Relaxed structures: C2/m SrBi2O4(100) on F-43m ZnTe(110)

1 cell of SrBi2O4(100) on 1 of ZnTe(110), with [010] along [1-10]; the film is strained by +0.8% and −0.8% in the plane and +0.3% along its normal. The learned potential PET-MAD placed the film on the substrate, for up to three pairs of terminations. DFT then relaxed up to 6 Å on each side of the interface, with the rest of the substrate held and the rest of the film rigid, and the same atoms of each slab alone.

The interface (8 Bi, 16 O, 4 Sr, 9 Te and 9 Zn atoms), relaxed in r2SCAN+rVV10:
46
Lattice="4.303 0 0 0 6.0853 0 0 0 50.4" pbc="T T F"
Te 2.148 4.4 7.171
Zn 4.298 5.62 7.899
Zn 2.15 3.059 9.432
Te 4.3 1.528 9.537
Te 2.152 4.547 11.64
Zn 0.001 6.075 11.684
Te 0 1.521 13.806
Zn 2.151 3.043 13.806
Zn 0 0 15.958
Te 2.151 4.564 15.958
Te 0 1.521 18.109
Zn 2.151 3.043 18.109
Te 2.153 4.593 20.215
Zn 0.001 0.024 20.302
Zn 2.154 3.037 22.305
Te 0.002 1.532 22.487
Te 2.154 4.528 24.434
Zn 0.003 6.039 24.648
O 0.003 0.579 26.601
Bi 0.004 2.864 26.854
O 2.155 2.139 27.373
Bi 2.154 6.08 27.443
O 0.003 3.637 28.775
O 2.155 0.16 29.478
Sr 2.155 2.565 30.008
Sr 0.003 5.427 30.618
O 0.004 1.78 31.199
O 2.152 4.4 31.725
Bi 0.006 1.824 33.215
O 2.158 1.133 33.376
O 0.003 5.75 33.363
Bi 2.156 5.087 33.649
Bi 2.156 2.194 36.556
O 2.154 0.064 36.826
O 0.004 1.532 36.841
Bi 0.003 5.46 36.987
O 2.157 2.885 38.477
O 0.004 5.538 39.003
Sr 0.006 1.847 39.645
Sr 2.156 4.747 40.154
O 2.156 1.071 40.798
O 0.001 3.691 41.314
Bi 2.159 1.113 42.81
O 0.011 0.42 42.916
O 2.162 5.035 42.921
Bi 0.009 4.385 43.22

The strained slab of C2/m SrBi2O4(100) alone (8 Bi, 16 O and 4 Sr atoms), relaxed in r2SCAN+rVV10:
28
Lattice="4.303 0 0 0 6.0853 0 0 0 30.24" pbc="T T F"
Bi 0.002 2.866 6.989
O 0.002 0.758 7.33
O 2.154 2.232 7.32
Bi 2.153 0.064 7.438
O 0.002 3.608 8.876
O 2.154 0.119 9.443
Sr 2.154 2.538 10.057
Sr 0.002 5.436 10.588
O 0.004 1.76 11.219
O 2.152 4.391 11.741
Bi 0.005 1.815 13.231
O 2.157 1.124 13.391
O 0.002 5.742 13.379
Bi 2.155 5.079 13.665
Bi 2.156 2.186 16.572
O 2.154 0.056 16.841
O 0.004 1.524 16.857
Bi 0.003 5.452 17.002
O 2.157 2.877 18.493
O 0.004 5.53 19.019
Sr 0.005 1.838 19.661
Sr 2.155 4.739 20.169
O 2.155 1.063 20.814
O 0 3.682 21.33
Bi 2.158 1.105 22.826
O 0.011 0.412 22.932
O 2.161 5.027 22.937
Bi 0.009 4.377 23.236
